Relaxed structures from a DFT study of an N vacancy near the interface of Si3N4 on the polar faces of GaN

They can include metastable forms and reference structures, such as a clean host or a free molecule. Learned potentials proposed many of the starting structures, and made any amorphous part.

A periodic cell (Ga75H21N145Si50, charge +3), relaxed in r2SCAN:
291
Lattice="11.4786 0 0 -0.4415 11.4701 0 -0.2932 -0.2245 23.9293" pbc="T T T"
H 7.234 10.329 0.029
N 10.15 1.25 0.446
N 0.013 6.648 0.553
N 9.162 4.422 0.692
N 6.982 1.99 0.813
N 3.83 2.746 0.844
N 6.111 5.006 0.756
N 2.162 8.883 0.831
N 10.532 9.658 0.778
N 4.299 11.132 0.816
N 1.679 0.469 0.901
N 0.741 3.592 0.851
N 3.037 5.8 0.918
N 8.289 7.377 0.928
N 5.253 8.107 0.891
N 7.409 10.427 1.017
Ga 8.731 2.523 1.27
Ga 9.223 10.989 1.328
Ga 0.365 1.717 1.383
Ga 5.684 3.204 1.424
Ga 10.924 4.9 1.438
Ga 4.761 6.297 1.422
Ga 1.749 7.071 1.383
Ga 10.113 7.866 1.359
Ga 0.827 10.187 1.393
Ga 6.532 0.294 1.477
Ga 3.389 0.939 1.487
Ga 2.557 4.086 1.485
Ga 7.832 5.585 1.466
Ga 3.911 9.364 1.506
Ga 6.99 8.638 1.567
N 0.352 1.76 3.344
N 8.792 2.521 3.273
N 10.96 4.851 3.348
N 10.103 7.866 3.312
N 9.219 10.956 3.299
N 6.534 0.219 3.415
N 3.467 0.971 3.42
N 5.652 3.279 3.373
N 2.564 4.026 3.414
N 7.868 5.567 3.38
N 4.804 6.335 3.38
N 1.688 7.108 3.353
N 3.907 9.385 3.418
N 0.814 10.148 3.356
N 6.999 8.63 3.466
Ga 1.676 0.47 4.008
Ga 10.083 1.251 4.003
Ga 7.013 2.016 3.978
Ga 3.901 2.758 4.042
Ga 0.793 3.53 4.012
Ga 9.203 4.286 3.993
Ga 6.101 5.05 4.027
Ga 3.019 5.829 4
Ga -0.061 6.62 4.025
Ga 8.348 7.352 4.022
Ga 2.122 8.884 4.027
Ga 10.525 9.664 3.981
Ga 7.457 10.442 4.016
Ga 5.229 8.105 4.063
Ga 4.346 11.175 4.067
N 7.013 2.004 5.939
N 9.219 4.287 5.938
N 10.535 9.66 5.936
N 1.691 0.471 5.967
N 10.098 1.237 5.959
N 3.906 2.759 5.984
N 0.813 3.522 5.959
N 6.118 5.046 5.962
N 3.024 5.818 5.953
N -0.062 6.594 5.965
N 8.35 7.355 5.958
N 5.231 8.107 5.992
N 2.132 8.888 5.97
N 7.461 10.428 5.961
N 4.348 11.175 6.004
Ga 6.569 0.222 6.601
Ga 3.45 0.979 6.625
Ga 0.382 1.744 6.632
Ga 8.77 2.506 6.595
Ga 5.681 3.258 6.598
Ga 2.579 4.037 6.608
Ga 10.982 4.802 6.598
Ga 7.891 5.566 6.567
Ga 4.789 6.311 6.601
Ga 1.713 7.097 6.597
Ga 10.108 7.89 6.603
Ga 7.014 8.636 6.574
Ga 3.9 9.383 6.609
Ga 0.811 10.163 6.624
Ga 9.223 10.924 6.613
N 8.775 2.504 8.547
N 5.68 3.244 8.549
N 7.895 5.571 8.505
N 4.8 6.291 8.545
N 1.727 7.093 8.538
N 7.017 8.633 8.516
N 3.905 9.365 8.549
N 6.564 0.204 8.56
N 3.457 0.978 8.577
N 0.402 1.736 8.603
N 2.586 4.024 8.565
N 11.004 4.797 8.551
N 10.123 7.91 8.553
N 0.829 10.158 8.593
N 9.231 10.917 8.573
Ga 9.218 4.306 9.136
Ga -0.044 6.606 9.142
Ga 8.35 7.359 9.12
Ga 5.255 8.086 9.116
Ga 10.101 1.234 9.199
Ga 7.011 1.987 9.187
Ga 3.911 2.758 9.212
Ga 0.842 3.52 9.244
Ga 6.146 5.025 9.152
Ga 3.026 5.806 9.188
Ga 2.144 8.865 9.205
Ga 7.459 10.404 9.178
Ga 4.335 11.155 9.16
Ga 1.721 0.452 9.279
Ga 10.559 9.683 9.277
N 8.369 7.373 11.04
N 5.278 8.042 11.05
N 10.09 1.242 11.144
N 9.219 4.34 11.066
N 6.167 4.989 11.111
N 3.026 5.801 11.145
N -0.044 6.635 11.069
N 4.302 11.107 11.097
N 7.017 1.966 11.162
N 3.918 2.761 11.177
N 2.164 8.829 11.169
N 7.452 10.396 11.151
N 1.744 0.431 11.268
N 0.845 3.527 11.253
N 10.578 9.739 11.322
Ga 6.502 0.158 11.698
Ga 8.8 2.561 11.703
Ga 10.978 4.868 11.662
Ga 7.897 5.622 11.719
Ga 4.822 6.255 11.675
Ga 10.108 7.898 11.736
Ga 7.025 8.589 11.683
Ga 3.963 9.29 11.675
Ga 5.694 3.224 11.756
Ga 1.693 7.048 11.792
Ga 3.516 0.964 11.859
Ga 0.373 1.707 11.86
Ga 2.623 4.048 11.893
Ga 9.152 10.995 11.85
Ga 0.952 10.106 11.974
H 3.796 1.134 13.442
H 0.256 1.496 13.405
N 6.133 0.005 13.537
N 8.993 2.928 13.563
N 10.814 5.202 13.609
N 5.023 6.108 13.588
N 10.012 7.814 13.645
N 7.016 8.284 13.582
N 4.133 8.703 13.638
N 8.101 5.763 13.653
N 1.445 7.098 13.749
N 2.981 4.283 13.808
N 9.056 -0.037 13.945
N 5.605 3.147 13.895
H 0.001 4.526 14.007
H 4.33 9.648 14.008
N 1.658 9.764 13.979
H 6.581 3.402 14.097
Si 9.175 4.552 14.098
Si 8.412 7.414 14.163
Si 5.524 7.629 14.15
Si -0.204 6.837 14.284
Si 4.6 4.661 14.365
Si 2.517 8.292 14.417
H 0.472 2.615 14.45
H 9.344 10.906 14.464
Si 5.655 1.345 14.553
Si 6.983 11.156 14.608
Si 8.883 1.682 14.716
N 0.565 3.358 15.152
N 7.295 1.357 15.282
Si 2.145 3.945 15.264
Si 0.984 10.485 15.299
N 1.579 0.692 15.567
N 10.76 10.531 15.714
N 9.226 4.277 15.766
N 4.679 0.513 15.882
N 10.15 1.77 15.927
N 3.324 2.787 15.865
N 5.599 7.692 15.874
N 8.417 7.844 15.879
N 6.567 10.17 15.923
N -0.405 6.818 16.038
N 4.7 4.868 16.102
Si 10.641 3.412 16.189
Si -0.068 0.709 16.29
Si 3.056 1.188 16.266
N 1.916 5.321 16.349
H 9.059 5.057 16.388
Si 6.97 8.571 16.455
Si 4.124 7.968 16.657
Si 9.759 7.582 16.918
Si 5.278 10.911 16.872
Si 4.535 3.387 16.987
N 1.362 9.78 16.959
H 6.408 2.095 17.087
Si 3.391 5.422 17.175
Si 0.47 5.78 17.171
Si -0.32 10.099 17.339
N 4.138 9.593 17.399
N -0.382 4.212 17.618
N 5.661 2.383 17.724
H 6.788 6.041 17.843
N 2.598 1.337 17.927
N -0.068 0.24 18.031
N 3.82 6.836 17.996
N 10.261 8.894 17.993
Si 2.575 9.48 18.042
N 9.378 6.416 18.105
N 6.769 0.118 18.184
H 1.821 0.734 18.196
N 3.451 4.032 18.182
N 7.03 8.779 18.16
H 8.776 2.119 18.58
N 0.59 6.785 18.621
Si 7.9 5.979 18.809
Si 2.666 2.729 18.934
Si 7.322 10.369 18.889
Si 10.06 3.884 19.042
N 9.672 2.193 19.057
Si 5.819 1.292 19.164
N 8.349 4.412 19.343
Si 10.366 0.673 19.415
Si 10.542 6.518 19.39
N 8.942 10.689 19.498
N 2.082 8.924 19.562
Si 6.468 8.133 19.717
Si 10.061 9.305 19.694
Si 4.213 6.312 19.792
N 4.893 -0.125 19.95
N 1.325 3.032 19.992
Si 1.557 7.281 20.006
N 3.866 2.266 20.051
N 5.376 4.926 20.104
N 10.926 4.974 20.077
N 4.841 7.939 20.24
N 2.541 5.886 20.292
N 7.467 6.868 20.253
N 9.867 7.765 20.344
N 6.606 9.758 20.335
N 6.375 2.473 20.378
Si 7.121 4.01 20.443
N 2.106 0.331 20.57
Si 1.114 4.661 20.627
Si 4.873 3.399 20.74
N -0.11 9.901 20.727
Si 3.747 0.74 20.817
Si 1.638 10.101 20.808
Si 4.75 9.735 20.857
N 10.958 0.963 21.135
Si 1.097 1.617 21.084
H -0.493 10.735 21.195
Si 8.658 7.371 21.493
N 0.663 7.377 21.594
H 0.11 8.236 21.562
N 3.099 9.892 21.812
Si 7.243 10.108 21.93
N 8.34 0.3 22.154
N 7.334 4.307 22.173
N 0.76 4.841 22.335
N 8.182 8.756 22.328
N 4.472 3.674 22.391
N 9.521 6.025 22.371
N 5.513 10.166 22.428
H 7.537 0.836 22.507
N 4.084 0.974 22.479
Si 9.775 1.276 22.513
N 10.099 3.05 22.526
H 5.475 6.14 22.542
N 1.65 2.307 22.569
Si -0.196 6.242 22.677
Si 8.942 4.404 22.851
Si 5.761 4.747 22.94
Si 4.049 10.864 23.009
Si 3.417 2.432 23.058
Si 0.35 3.367 23.063
H 1.94 8.655 23.74
H 10.164 9.414 23.687
H 7.938 7.309 23.848
H 5 7.942 23.802

A periodic cell (Ga75H21N145Si50, charge +2, net moment 1 μB), relaxed in r2SCAN:
291
Lattice="11.4786 0 0 -0.4415 11.4701 0 -0.2932 -0.2245 23.9293" pbc="T T T"
H 7.204 10.323 0.034
N 10.153 1.229 0.436
N 0.023 6.633 0.564
N 9.177 4.405 0.698
N 1.682 0.433 0.847
N 6.984 1.97 0.795
N 6.117 4.984 0.768
N 2.162 8.862 0.844
N 10.534 9.636 0.787
N 4.302 11.109 0.82
N 3.827 2.721 0.862
N 0.747 3.569 0.858
N 3.046 5.783 0.868
N 8.295 7.359 0.932
N 5.253 8.085 0.902
N 7.408 10.409 1.018
Ga 8.729 2.5 1.253
Ga 9.226 10.972 1.314
Ga 0.394 1.676 1.362
Ga 5.686 3.175 1.417
Ga 10.939 4.88 1.437
Ga 4.739 6.269 1.423
Ga 1.778 7.037 1.377
Ga 10.124 7.845 1.358
Ga 0.836 10.185 1.395
Ga 6.53 0.286 1.472
Ga 3.359 0.909 1.481
Ga 2.57 4.097 1.478
Ga 7.834 5.564 1.462
Ga 3.909 9.344 1.507
Ga 6.988 8.618 1.562
N 0.347 1.742 3.338
N 8.787 2.508 3.267
N 10.096 7.851 3.319
N 9.212 10.939 3.294
N 6.527 0.203 3.417
N 3.464 0.952 3.424
N 5.648 3.265 3.372
N 2.561 4.01 3.415
N 10.956 4.839 3.351
N 7.864 5.553 3.379
N 4.805 6.322 3.393
N 1.684 7.095 3.364
N 3.901 9.368 3.426
N 0.808 10.125 3.371
N 6.992 8.616 3.466
Ga 1.669 0.452 3.99
Ga 10.08 1.239 3.983
Ga 7.006 2.004 3.963
Ga 3.895 2.742 4.024
Ga 0.792 3.512 3.99
Ga 9.198 4.27 3.978
Ga 6.094 5.034 4.018
Ga 3.015 5.812 3.987
Ga -0.061 6.607 4.019
Ga 8.339 7.337 4.011
Ga 2.114 8.866 4.027
Ga 10.521 9.652 3.974
Ga 7.45 10.43 4.003
Ga 5.222 8.088 4.061
Ga 4.338 11.16 4.06
N 10.079 1.228 5.946
N 6.999 1.993 5.933
N 0.799 3.513 5.943
N 9.201 4.278 5.93
N 10.52 9.652 5.941
N 1.676 0.457 5.968
N 3.898 2.749 5.972
N 6.108 5.036 5.961
N 3.012 5.809 5.958
N -0.075 6.586 5.972
N 8.33 7.345 5.953
N 5.219 8.101 6.002
N 2.124 8.876 5.989
N 7.447 10.416 5.956
N 4.338 11.158 6.009
Ga 6.56 0.215 6.587
Ga 3.441 0.974 6.597
Ga 0.362 1.74 6.601
Ga 8.754 2.497 6.577
Ga 5.667 3.249 6.586
Ga 2.566 4.019 6.581
Ga 10.966 4.783 6.572
Ga 7.875 5.556 6.56
Ga 4.781 6.3 6.588
Ga 1.702 7.082 6.586
Ga 10.083 7.88 6.584
Ga 7.001 8.63 6.569
Ga 3.892 9.375 6.609
Ga 0.798 10.152 6.608
Ga 9.203 10.92 6.597
N 3.444 0.978 8.549
N 8.753 2.499 8.533
N 5.662 3.242 8.542
N 2.567 4.01 8.541
N 10.977 4.781 8.526
N 7.872 5.569 8.503
N 4.789 6.29 8.539
N 10.083 7.906 8.536
N 6.994 8.634 8.518
N 6.55 0.202 8.553
N 0.37 1.74 8.57
N 1.705 7.082 8.564
N 3.887 9.361 8.588
N 0.813 10.139 8.62
N 9.2 10.919 8.561
Ga 9.191 4.298 9.119
Ga -0.101 6.588 9.09
Ga 8.316 7.353 9.126
Ga 5.249 8.072 9.121
Ga 2.131 8.849 9.148
Ga 4.323 11.178 9.143
Ga 1.7 0.478 9.219
Ga 10.079 1.234 9.183
Ga 6.992 1.988 9.176
Ga 3.894 2.754 9.201
Ga 0.823 3.519 9.222
Ga 6.126 5.017 9.153
Ga 3.027 5.774 9.159
Ga 10.509 9.675 9.247
Ga 7.433 10.402 9.185
N 9.176 4.333 11.049
N -0.134 6.613 11.005
N 10.065 1.248 11.13
N 6.999 1.98 11.15
N 6.13 4.993 11.112
N 3.026 5.757 11.103
N 8.325 7.373 11.053
N 5.266 8.041 11.064
N 4.291 11.152 11.081
N 1.707 0.489 11.166
N 3.901 2.752 11.16
N 0.825 3.547 11.23
N 7.411 10.397 11.167
N 10.504 9.739 11.267
N 2.181 8.787 11.493
Ga 10.924 4.845 11.648
Ga 4.057 9.364 11.644
Ga 6.488 0.196 11.714
Ga 8.775 2.562 11.701
Ga 7.861 5.61 11.726
Ga 4.794 6.258 11.702
Ga 1.603 6.86 11.676
Ga 10.066 7.898 11.731
Ga 7.002 8.589 11.737
Ga 0.346 1.742 11.836
Ga 5.665 3.223 11.759
Ga 3.464 0.976 11.858
Ga 2.618 4.022 11.919
Ga 0.795 10.254 11.875
Ga 9.107 11.014 11.853
H 3.628 1.089 13.42
H 0.297 1.507 13.377
Si 2.221 8.581 13.405
N 6.141 0.066 13.556
N 9.011 2.925 13.553
N 10.801 5.203 13.584
N 4.985 6.143 13.598
N 1.328 7.174 13.609
N 9.947 7.813 13.628
N 6.931 8.27 13.645
N 8.071 5.729 13.656
N 4 8.766 13.701
N 1.449 10.024 13.723
N 2.98 4.307 13.786
N 9.071 -0.023 13.935
N 5.614 3.16 13.878
H 0.004 4.546 13.997
H 6.588 3.437 14.065
Si 9.176 4.545 14.1
Si 8.358 7.377 14.152
Si 5.389 7.648 14.23
H 4.127 9.675 14.165
Si -0.246 6.851 14.251
Si 4.582 4.678 14.355
H 0.558 2.658 14.469
H 9.362 10.919 14.462
Si 5.702 1.396 14.609
Si 7.003 11.198 14.611
Si 8.928 1.701 14.73
N 0.623 3.416 15.155
Si 0.956 10.484 15.235
N 7.34 1.383 15.312
Si 2.222 3.977 15.266
N 1.599 0.677 15.585
N 10.736 10.544 15.662
N 9.263 4.26 15.763
N 4.699 0.526 15.889
N 10.214 1.78 15.914
N 3.385 2.789 15.85
N 5.586 7.705 15.935
N 8.449 7.805 15.874
N 6.628 10.199 15.936
N -0.39 6.77 16.005
N 4.76 4.87 16.09
Si 10.701 3.421 16.185
Si -0.034 0.687 16.311
Si 3.052 1.222 16.287
Si 7.023 8.575 16.335
H 9.08 5.026 16.398
N 2.033 5.4 16.364
N 1.355 9.579 16.738
Si 9.795 7.518 16.905
Si 5.275 10.928 16.876
Si 4.554 3.385 16.99
H 6.463 2.125 17.134
Si 3.529 5.476 17.195
Si 0.546 5.784 17.158
Si -0.279 10.016 17.247
Si 4.903 8.086 17.448
N 4.167 9.617 17.426
N -0.322 4.21 17.611
N 5.695 2.4 17.749
H 6.826 5.932 17.839
N 2.57 1.446 17.913
N 10.261 8.852 17.941
N -0.041 0.149 18.007
Si 2.52 9.748 18.011
N 9.397 6.372 18.098
N 6.687 8.645 18.104
N 6.76 0.117 18.19
N 3.512 4.076 18.202
N 4.115 6.755 18.172
H 2.099 0.67 18.365
H 8.831 2.098 18.538
N 0.617 6.762 18.611
Si 7.933 5.911 18.806
Si 2.712 2.784 18.945
Si 7.266 10.366 18.899
N 9.735 2.154 19.003
Si 10.117 3.853 19.039
Si 5.798 1.301 19.194
Si 10.396 0.616 19.368
N 8.391 4.361 19.368
Si 10.578 6.48 19.382
N 8.919 10.63 19.431
N 2.117 8.88 19.502
Si 10.085 9.266 19.644
Si 4.253 6.224 19.912
Si 6.472 8.059 19.854
N 4.938 -0.141 19.994
N 3.939 2.228 20.022
N 1.383 3.041 20.021
Si 1.595 7.274 19.99
N 10.955 4.947 20.081
N 5.429 4.876 20.195
N 7.514 6.817 20.248
N 2.554 5.856 20.311
N 9.893 7.738 20.317
N 6.638 9.705 20.336
N 6.425 2.433 20.419
N 4.863 7.889 20.375
Si 7.155 3.977 20.476
N 2.122 0.325 20.566
N -0.091 9.889 20.649
Si 1.14 4.654 20.656
Si 1.665 10.076 20.718
Si 3.76 0.713 20.828
Si 4.922 3.338 20.79
Si 4.726 9.712 20.893
N 10.965 0.939 21.106
Si 1.113 1.605 21.08
H -0.472 10.706 21.144
Si 8.712 7.34 21.491
H 0.132 8.217 21.547
N 0.686 7.361 21.592
N 3.106 9.883 21.794
Si 7.26 10.082 21.942
N 8.359 0.267 22.14
N 7.358 4.291 22.198
N 8.189 8.717 22.313
N 4.482 3.637 22.418
N 0.771 4.826 22.353
N 9.549 6.008 22.376
N 5.527 10.15 22.434
H 7.554 0.811 22.477
N 4.083 0.958 22.489
Si 9.793 1.252 22.5
N 10.113 3.027 22.524
N 1.653 2.291 22.569
H 5.486 6.119 22.567
Si -0.166 6.231 22.685
Si 8.966 4.384 22.86
Si 5.77 4.722 22.954
Si 4.049 10.851 23.016
Si 3.405 2.406 23.08
Si 0.366 3.35 23.07
H 10.186 9.396 23.695
H 4.991 7.914 23.811
H 1.935 8.639 23.752
H 7.947 7.289 23.851

A periodic cell (Ga75H21N145Si50, charge +1), relaxed in r2SCAN:
291
Lattice="11.4786 0 0 -0.4415 11.4701 0 -0.2932 -0.2245 23.9293" pbc="T T T"
H 7.206 10.321 0.033
N 10.162 1.231 0.448
N 0.033 6.628 0.556
N 9.189 4.404 0.699
N 6.992 1.968 0.806
N 0.761 3.566 0.85
N 6.131 4.984 0.776
N 2.167 8.858 0.84
N 10.538 9.635 0.785
N 4.307 11.094 0.81
N 1.686 0.431 0.852
N 3.836 2.713 0.862
N 3.055 5.779 0.876
N 8.302 7.357 0.929
N 5.26 8.08 0.9
N 7.413 10.407 1.018
Ga 8.738 2.5 1.249
Ga 10.132 7.84 1.347
Ga 9.229 10.972 1.308
Ga 0.401 1.678 1.361
Ga 5.692 3.175 1.411
Ga 10.951 4.877 1.427
Ga 4.751 6.264 1.417
Ga 1.782 7.032 1.37
Ga 0.838 10.181 1.387
Ga 6.53 0.28 1.462
Ga 3.371 0.9 1.468
Ga 2.58 4.088 1.47
Ga 7.846 5.562 1.459
Ga 3.914 9.338 1.501
Ga 6.995 8.616 1.555
N 0.349 1.742 3.339
N 8.79 2.508 3.269
N 10.961 4.837 3.347
N 10.099 7.849 3.315
N 9.214 10.938 3.294
N 6.527 0.201 3.413
N 3.466 0.949 3.419
N 5.649 3.264 3.372
N 2.564 4.008 3.413
N 7.868 5.553 3.38
N 4.807 6.321 3.392
N 1.686 7.094 3.361
N 3.901 9.365 3.423
N 0.808 10.123 3.368
N 6.993 8.615 3.463
Ga 1.671 0.451 3.983
Ga 10.081 1.239 3.98
Ga 7.007 2.002 3.955
Ga 3.896 2.74 4.019
Ga 0.795 3.512 3.987
Ga 9.201 4.27 3.975
Ga 6.096 5.033 4.014
Ga 3.017 5.811 3.98
Ga -0.06 6.606 4.015
Ga 8.341 7.337 4.007
Ga 2.114 8.864 4.023
Ga 10.521 9.65 3.969
Ga 7.45 10.429 3.997
Ga 5.223 8.087 4.058
Ga 4.338 11.158 4.056
N 10.075 1.229 5.945
N 6.995 1.994 5.929
N 0.796 3.515 5.943
N 9.198 4.28 5.929
N 10.516 9.653 5.938
N 1.671 0.457 5.965
N 3.893 2.75 5.97
N 6.104 5.037 5.959
N 3.008 5.81 5.955
N -0.078 6.587 5.97
N 8.326 7.346 5.951
N 5.214 8.102 6
N 2.119 8.876 5.987
N 7.443 10.417 5.952
N 4.333 11.158 6.006
Ga 6.555 0.216 6.584
Ga 3.437 0.975 6.595
Ga 0.357 1.741 6.599
Ga 8.749 2.498 6.575
Ga 5.662 3.25 6.584
Ga 2.562 4.021 6.581
Ga 10.962 4.785 6.573
Ga 7.87 5.557 6.558
Ga 4.776 6.3 6.586
Ga 1.698 7.084 6.588
Ga 10.079 7.882 6.582
Ga 6.996 8.631 6.566
Ga 3.885 9.375 6.609
Ga 0.793 10.152 6.608
Ga 9.198 10.921 6.595
N 6.54 0.205 8.548
N 3.434 0.981 8.546
N 8.743 2.504 8.53
N 5.652 3.245 8.539
N 2.557 4.014 8.541
N 10.968 4.786 8.526
N 7.861 5.572 8.5
N 4.777 6.291 8.537
N 10.074 7.91 8.532
N 6.983 8.637 8.514
N 0.359 1.745 8.568
N 1.696 7.087 8.566
N 3.875 9.363 8.584
N 0.803 10.141 8.62
N 9.19 10.922 8.557
Ga 9.181 4.302 9.12
Ga -0.11 6.594 9.095
Ga 8.306 7.357 9.123
Ga 5.236 8.074 9.122
Ga 4.313 11.18 9.141
Ga 1.689 0.482 9.217
Ga 10.067 1.237 9.184
Ga 6.982 1.991 9.176
Ga 3.885 2.758 9.203
Ga 0.813 3.523 9.225
Ga 6.115 5.02 9.156
Ga 3.016 5.778 9.167
Ga 2.121 8.854 9.164
Ga 10.497 9.679 9.25
Ga 7.424 10.405 9.184
N 9.162 4.341 11.046
N -0.149 6.623 11.009
N 8.312 7.379 11.044
N 10.046 1.253 11.128
N 6.984 1.985 11.145
N 6.114 4.997 11.113
N 3.008 5.762 11.11
N 5.245 8.043 11.059
N 4.277 11.156 11.075
N 1.69 0.496 11.162
N 3.886 2.757 11.159
N 0.809 3.554 11.231
N 7.397 10.399 11.159
N 10.484 9.745 11.267
N 2.16 8.801 11.487
Ga 6.476 0.199 11.714
Ga 8.758 2.571 11.703
Ga 10.909 4.854 11.654
Ga 7.844 5.621 11.729
Ga 4.779 6.261 11.714
Ga 1.587 6.869 11.686
Ga 10.045 7.905 11.742
Ga 6.984 8.59 11.731
Ga 4.043 9.371 11.653
Ga 0.328 1.748 11.835
Ga 5.651 3.225 11.77
Ga 3.449 0.979 11.855
Ga 2.602 4.024 11.933
Ga 0.773 10.262 11.872
Ga 9.085 11.021 11.866
H 3.601 1.078 13.416
H 0.271 1.512 13.373
Si 2.196 8.6 13.417
N 6.128 0.054 13.547
N 8.983 2.941 13.553
N 10.779 5.219 13.585
N 8.05 5.748 13.649
N 4.96 6.146 13.61
N 1.306 7.191 13.612
N 9.921 7.83 13.639
N 6.906 8.276 13.624
N 3.978 8.784 13.688
N 1.409 10.039 13.728
N 2.962 4.295 13.798
N 9.051 -0.019 13.927
N 5.597 3.152 13.864
H -0.018 4.563 14.007
H 6.57 3.424 14.062
Si 9.148 4.564 14.1
Si 8.325 7.399 14.175
Si 5.38 7.659 14.231
H 4.119 9.689 14.157
Si -0.27 6.868 14.261
Si 4.567 4.669 14.366
H 0.521 2.679 14.47
H 9.345 10.937 14.468
Si 5.682 1.376 14.611
Si 6.982 11.174 14.619
Si 8.896 1.705 14.724
N 0.593 3.436 15.155
Si 0.902 10.552 15.221
N 7.319 1.377 15.302
Si 2.209 3.953 15.286
N 1.563 0.74 15.562
N 10.691 10.603 15.671
N 9.233 4.296 15.761
N 4.707 0.516 15.89
N 10.172 1.814 15.912
N 3.366 2.751 15.855
N 5.514 7.73 15.938
N 8.386 7.801 15.886
N 6.604 10.186 15.934
N -0.399 6.794 16.009
N 4.75 4.814 16.093
Si 10.664 3.451 16.184
Si -0.062 0.746 16.315
Si 3.054 1.181 16.287
H 9.052 5.066 16.393
N 2.029 5.357 16.399
Si 6.955 8.575 16.457
N 1.318 9.763 16.757
Si 9.763 7.552 16.907
Si 5.315 10.933 16.929
Si 4.559 3.323 16.989
H 6.478 2.095 17.133
Si 4.288 7.97 17.118
Si 3.528 5.388 17.249
Si 0.538 5.785 17.159
Si -0.312 10.092 17.264
N 4.231 9.703 17.516
N -0.348 4.218 17.612
Si 2.55 9.116 17.711
N 5.715 2.363 17.758
H 6.838 5.985 17.844
N 2.642 1.325 17.943
N 10.287 8.878 17.943
N -0.058 0.219 18.014
N 9.409 6.393 18.1
N 6.89 0.139 18.201
N 3.509 3.978 18.204
N 4.258 6.599 18.191
N 7.041 8.759 18.167
H 2.081 0.588 18.346
H 8.807 2.104 18.632
N 0.632 6.762 18.605
Si 7.94 5.946 18.815
Si 7.377 10.35 18.901
Si 2.705 2.706 18.956
N 9.726 2.175 19.063
Si 10.109 3.869 19.054
Si 5.926 1.26 19.196
Si 10.412 0.644 19.413
N 8.39 4.387 19.371
Si 10.588 6.499 19.378
N 2.101 8.871 19.425
N 8.995 10.655 19.501
Si 6.506 8.109 19.746
Si 10.12 9.279 19.656
Si 4.319 6.237 19.904
N 4.999 -0.095 19.993
N 1.335 3.012 19.984
Si 1.62 7.265 19.988
N 3.859 2.268 20.127
N 10.966 4.965 20.079
N 5.462 4.862 20.231
N 2.584 5.851 20.303
N 7.51 6.841 20.253
N 9.911 7.75 20.324
N 4.906 7.914 20.334
N 6.66 9.738 20.343
N 6.435 2.439 20.417
N 2.155 0.31 20.54
Si 7.144 4.005 20.472
Si 1.154 4.641 20.632
N -0.04 9.878 20.649
Si 1.71 10.063 20.664
Si 3.793 0.715 20.826
Si 4.928 3.328 20.801
Si 4.795 9.72 20.854
N 11.002 0.931 21.14
Si 1.144 1.591 21.076
H -0.415 10.69 21.154
Si 8.708 7.354 21.48
H 0.166 8.223 21.546
N 0.712 7.36 21.591
N 3.147 9.875 21.739
Si 7.281 10.08 21.939
N 8.38 0.272 22.152
N 7.376 4.29 22.204
N 0.786 4.82 22.339
N 8.223 8.727 22.336
N 4.52 3.623 22.444
N 9.559 6.011 22.372
N 5.551 10.142 22.442
H 7.574 0.815 22.483
N 4.091 0.936 22.501
Si 9.813 1.252 22.502
N 10.129 3.026 22.529
N 1.681 2.292 22.56
H 5.502 6.119 22.581
Si -0.155 6.226 22.664
Si 8.98 4.387 22.854
Si 5.792 4.72 22.954
Si 4.067 10.827 22.994
Si 3.43 2.397 23.072
Si 0.386 3.346 23.057
H 1.937 8.633 23.747
H 10.174 9.39 23.692
H 7.957 7.293 23.848
H 5 7.913 23.809
